Relaxed structures: ZrTaRu2

In ZrTaRu2, every Ta atom was replaced by V, Nb or Hf. Each began in the structure of ZrTaRu2, and the atoms and the lattice relaxed within its symmetry.

ZrTaRu2 (P4/mmm), relaxed in optB86b-vdW (VASP):
{"group": "P4/mmm", "cell": {"a": 3.151, "c": 6.622}, "sites": [["Ru", "2h", 0.5, 0.5, 0.2643], ["Ta", "1b", 0, 0, 0.5], ["Zr", "1a", 0, 0, 0]]}

ZrTaRu2 (P4/mmm), relaxed in TM (VASP):
{"group": "P4/mmm", "cell": {"a": 3.154, "c": 6.598}, "sites": [["Ru", "2h", 0.5, 0.5, 0.2641], ["Ta", "1b", 0, 0, 0.5], ["Zr", "1a", 0, 0, 0]]}

ZrTaRu2 (P4/mmm), relaxed in r2SCAN+SOC (our DFT code):
{"group": "P4/mmm", "cell": {"a": 3.155, "c": 6.634}, "sites": [["Ru", "2h", 0.5, 0.5, 0.2663], ["Ta", "1b", 0, 0, 0.5], ["Zr", "1a", 0, 0, 0]]}

ZrVRu2 (P4/mmm), relaxed in PBEsol (our DFT code) (doubtful: two programs disagree under PBEsol):
{"group": "P4/mmm", "cell": {"a": 3.054, "c": 6.441}, "sites": [["Ru", "2h", 0.5, 0.5, 0.2813], ["V", "1b", 0, 0, 0.5], ["Zr", "1a", 0, 0, 0]]}

ZrVRu2 (P4/mmm), relaxed in optB86b-vdW (VASP):
{"group": "P4/mmm", "cell": {"a": 3.072, "c": 6.471}, "sites": [["Ru", "2h", 0.5, 0.5, 0.2812], ["V", "1b", 0, 0, 0.5], ["Zr", "1a", 0, 0, 0]]}

ZrVRu2 (P4/mmm), relaxed in r2SCAN+SOC (our DFT code):
{"group": "P4/mmm", "cell": {"a": 3.082, "c": 6.457}, "sites": [["Ru", "2h", 0.5, 0.5, 0.2813], ["V", "1b", 0, 0, 0.5], ["Zr", "1a", 0, 0, 0]]}

ZrVRu2 (P4/mmm), relaxed in HSE06 (our DFT code):
{"group": "P4/mmm", "cell": {"a": 3.062, "c": 6.468}, "sites": [["Ru", "2h", 0.5, 0.5, 0.2848], ["V", "1b", 0, 0, 0.5], ["Zr", "1a", 0, 0, 0]]}

ZrVRu2 (P4/mmm), relaxed in optB88-vdW (CP2K):
{"group": "P4/mmm", "cell": {"a": 3.081, "c": 6.534}, "sites": [["Ru", "2h", 0.5, 0.5, 0.2819], ["V", "1b", 0, 0, 0.5], ["Zr", "1a", 0, 0, 0]]}

ZrNbRu2 (P4/mmm), relaxed in r2SCAN (our DFT code):
{"group": "P4/mmm", "cell": {"a": 3.178, "c": 6.537}, "sites": [["Nb", "1b", 0, 0, 0.5], ["Ru", "2h", 0.5, 0.5, 0.2584], ["Zr", "1a", 0, 0, 0]]}

ZrNbRu2 (P4/mmm), relaxed in PBEsol (our DFT code):
{"group": "P4/mmm", "cell": {"a": 3.15, "c": 6.517}, "sites": [["Nb", "1b", 0, 0, 0.5], ["Ru", "2h", 0.5, 0.5, 0.2589], ["Zr", "1a", 0, 0, 0]]}

ZrNbRu2 (P4/mmm), relaxed in optB86b-vdW (VASP):
{"group": "P4/mmm", "cell": {"a": 3.176, "c": 6.531}, "sites": [["Nb", "1b", 0, 0, 0.5], ["Ru", "2h", 0.5, 0.5, 0.2558], ["Zr", "1a", 0, 0, 0]]}

ZrNbRu2 (P4/mmm), relaxed in r2SCAN+SOC (our DFT code):
{"group": "P4/mmm", "cell": {"a": 3.177, "c": 6.541}, "sites": [["Nb", "1b", 0, 0, 0.5], ["Ru", "2h", 0.5, 0.5, 0.2585], ["Zr", "1a", 0, 0, 0]]}

ZrNbRu2 (P4/mmm), relaxed in optB88-vdW (CP2K):
{"group": "P4/mmm", "cell": {"a": 3.198, "c": 6.52}, "sites": [["Nb", "1b", 0, 0, 0.5], ["Ru", "2h", 0.5, 0.5, 0.2573], ["Zr", "1a", 0, 0, 0]]}

ZrHfRu2 (P4/mmm), relaxed in PBEsol (our DFT code):
{"group": "P4/mmm", "cell": {"a": 3.22, "c": 6.443}, "sites": [["Hf", "1b", 0, 0, 0.5], ["Ru", "2h", 0.5, 0.5, 0.2521], ["Zr", "1a", 0, 0, 0]]}

ZrHfRu2 (P4/mmm), relaxed in optB86b-vdW (VASP):
{"group": "P4/mmm", "cell": {"a": 3.235, "c": 6.474}, "sites": [["Hf", "1b", 0, 0, 0.5], ["Ru", "2h", 0.5, 0.5, 0.2527], ["Zr", "1a", 0, 0, 0]]}

ZrHfRu2 (P4/mmm), relaxed in TM (VASP):
{"group": "P4/mmm", "cell": {"a": 3.233, "c": 6.469}, "sites": [["Hf", "1b", 0, 0, 0.5], ["Ru", "2h", 0.5, 0.5, 0.2532], ["Zr", "1a", 0, 0, 0]]}

ZrHfRu2 (P4/mmm), relaxed in r2SCAN+SOC (our DFT code):
{"group": "P4/mmm", "cell": {"a": 3.244, "c": 6.492}, "sites": [["Hf", "1b", 0, 0, 0.5], ["Ru", "2h", 0.5, 0.5, 0.2527], ["Zr", "1a", 0, 0, 0]]}

ZrHfRu2 (P4/mmm), relaxed in HSE06 (our DFT code):
{"group": "P4/mmm", "cell": {"a": 3.236, "c": 6.474}, "sites": [["Hf", "1b", 0, 0, 0.5], ["Ru", "2h", 0.5, 0.5, 0.2515], ["Zr", "1a", 0, 0, 0]]}

ZrHfRu2 (P4/mmm), relaxed in optB88-vdW (CP2K):
{"group": "P4/mmm", "cell": {"a": 3.249, "c": 6.497}, "sites": [["Hf", "1b", 0, 0, 0.5], ["Ru", "2h", 0.5, 0.5, 0.2522], ["Zr", "1a", 0, 0, 0]]}

ZrHfRu2 (P4/mmm), held on the lattice of ZrTaRu2, relaxed in r2SCAN (our DFT code):
{"group": "P4/mmm", "cell": {"a": 3.155, "c": 6.633}, "sites": [["Hf", "1b", 0, 0, 0.5], ["Ru", "2h", 0.5, 0.5, 0.2529], ["Zr", "1a", 0, 0, 0]]}

ZrHfRu2 (P4/mmm), held on the lattice of ZrTaRu2, relaxed in PBEsol (our DFT code):
{"group": "P4/mmm", "cell": {"a": 3.135, "c": 6.583}, "sites": [["Hf", "1b", 0, 0, 0.5], ["Ru", "2h", 0.5, 0.5, 0.2525], ["Zr", "1a", 0, 0, 0]]}

ZrHfRu2 (P4/mmm), held on the lattice of ZrTaRu2, relaxed in optB86b-vdW (VASP):
{"group": "P4/mmm", "cell": {"a": 3.151, "c": 6.622}, "sites": [["Hf", "1b", 0, 0, 0.5], ["Ru", "2h", 0.5, 0.5, 0.2532], ["Zr", "1a", 0, 0, 0]]}

ZrHfRu2 (P4/mmm), held on the lattice of ZrTaRu2, relaxed in r2SCAN+SOC (our DFT code):
{"group": "P4/mmm", "cell": {"a": 3.154, "c": 6.635}, "sites": [["Hf", "1b", 0, 0, 0.5], ["Ru", "2h", 0.5, 0.5, 0.2531], ["Zr", "1a", 0, 0, 0]]}

ZrHfRu2 (P4/mmm), held on the lattice of ZrTaRu2, relaxed in HSE06 (our DFT code):
{"group": "P4/mmm", "cell": {"a": 3.141, "c": 6.631}, "sites": [["Hf", "1b", 0, 0, 0.5], ["Ru", "2h", 0.5, 0.5, 0.2517], ["Zr", "1a", 0, 0, 0]]}

ZrHfRu2 (P4/mmm), held on the lattice of ZrTaRu2, relaxed in optB88-vdW (CP2K):
{"group": "P4/mmm", "cell": {"a": 3.165, "c": 6.653}, "sites": [["Hf", "1b", 0, 0, 0.5], ["Ru", "2h", 0.5, 0.5, 0.2527], ["Zr", "1a", 0, 0, 0]]}
